Relaxed structures: P-3m1 PtSe2(0001) on P63/mmc MnAs(10-11)

4 cells of PtSe2(0001) on 2 of MnAs(10-11), with [11-20] along [1-210]; the film is strained by +1.2% and +0.1% in the plane and −1.1% along its normal. The learned potential PET-MAD placed the film on the substrate, for up to three pairs of terminations. DFT then relaxed up to 6 Å on each side of the interface, with the rest of the substrate held and the rest of the film rigid, and the same atoms of each slab alone.

The interface (20 As, 20 Mn, 12 Pt and 24 Se atoms), relaxed in r2SCAN+rVV10:
76
Lattice="3.736 0 0 0 13.0838 0 0 0 40.96" pbc="T T F"
As 0 0.843 6.642
As 1.868 7.385 6.642
Mn 1.868 2.612 6.876
Mn 0 9.154 6.876
As 0 4.381 7.111
As 1.868 10.923 7.111
Mn 1.868 0.141 8.282
Mn 0 6.683 8.282
As 1.868 2.443 9.454
As 0 8.985 9.454
Mn 0 4.212 9.688
Mn 1.868 10.754 9.688
As 1.868 5.981 9.923
As 0 12.523 9.923
Mn 0 1.741 11.094
Mn 1.868 8.283 11.094
As 0 4.044 12.266
As 1.868 10.585 12.266
Mn 1.868 5.812 12.5
Mn 0 12.354 12.5
As 1.868 1.039 12.735
As 0 7.581 12.735
Mn 1.868 3.341 13.906
Mn 0 9.883 13.906
As 1.867 5.642 15.066
As 3.733 12.19 15.061
Mn 1.859 0.883 15.303
Mn 0.005 7.416 15.29
As 3.725 2.651 15.548
As 1.876 9.181 15.55
Mn 3.723 4.959 16.682
Mn 1.875 11.489 16.663
As 1.774 0.699 17.868
As 0.086 7.258 17.861
Mn 3.672 2.496 18.139
Mn 1.926 9.054 18.155
As 1.837 4.293 18.289
As 0.024 10.851 18.283
Mn 1.993 6.495 19.54
Mn 3.605 13.052 19.567
Se 3.471 2.292 20.783
Se 2.113 8.829 20.788
Se 0.126 5.749 21.016
Se 1.732 12.27 21.014
Pt 1.572 1.397 22.249
Pt 0.274 7.949 22.261
Pt 3.102 4.782 23.204
Pt 2.471 11.329 23.224
Se 3.426 0.454 23.664
Se 2.158 6.994 23.669
Se 1.249 3.36 23.818
Se 0.589 9.905 23.836
Se 2.764 2.263 26.622
Se 0.896 5.534 26.622
Se 2.764 8.805 26.622
Se 0.896 12.076 26.622
Pt 0.895 1.169 27.911
Pt 2.763 4.44 27.911
Pt 0.895 7.711 27.911
Pt 2.763 10.982 27.911
Se 2.764 0.072 29.199
Se 0.896 3.343 29.199
Se 2.764 6.614 29.199
Se 0.896 9.885 29.199
Se 2.764 2.221 31.887
Se 0.896 5.492 31.887
Se 2.764 8.763 31.887
Se 0.896 12.034 31.887
Pt 0.896 1.125 33.16
Pt 2.764 4.396 33.16
Pt 0.896 7.667 33.16
Pt 2.764 10.938 33.16
Se 2.765 0.028 34.452
Se 0.897 3.299 34.452
Se 2.765 6.57 34.452
Se 0.897 9.84 34.452

The strained slab of P-3m1 PtSe2(0001) alone (12 Pt and 24 Se atoms), relaxed in r2SCAN+rVV10:
36
Lattice="3.736 0 0 0 13.0838 0 0 0 26.88" pbc="T T F"
Se 2.751 2.323 6.899
Se 0.882 5.593 6.9
Se 2.75 8.864 6.901
Se 0.882 12.135 6.902
Pt 0.883 1.226 8.193
Pt 2.751 4.496 8.194
Pt 0.883 7.767 8.194
Pt 2.751 11.039 8.194
Se 2.75 0.129 9.466
Se 0.881 3.4 9.465
Se 2.75 6.67 9.465
Se 0.881 9.941 9.465
Se 2.746 2.29 12.15
Se 0.878 5.561 12.15
Se 2.746 8.832 12.15
Se 0.878 12.103 12.15
Pt 0.877 1.195 13.439
Pt 2.745 4.466 13.439
Pt 0.877 7.737 13.439
Pt 2.745 11.008 13.439
Se 2.747 0.099 14.728
Se 0.879 3.37 14.728
Se 2.747 6.641 14.728
Se 0.879 9.912 14.728
Se 2.746 2.248 17.416
Se 0.878 5.519 17.416
Se 2.746 8.79 17.416
Se 0.878 12.061 17.416
Pt 0.879 1.151 18.689
Pt 2.747 4.422 18.689
Pt 0.879 7.693 18.689
Pt 2.747 10.964 18.689
Se 2.747 0.054 19.981
Se 0.879 3.325 19.981
Se 2.747 6.596 19.981
Se 0.879 9.867 19.981
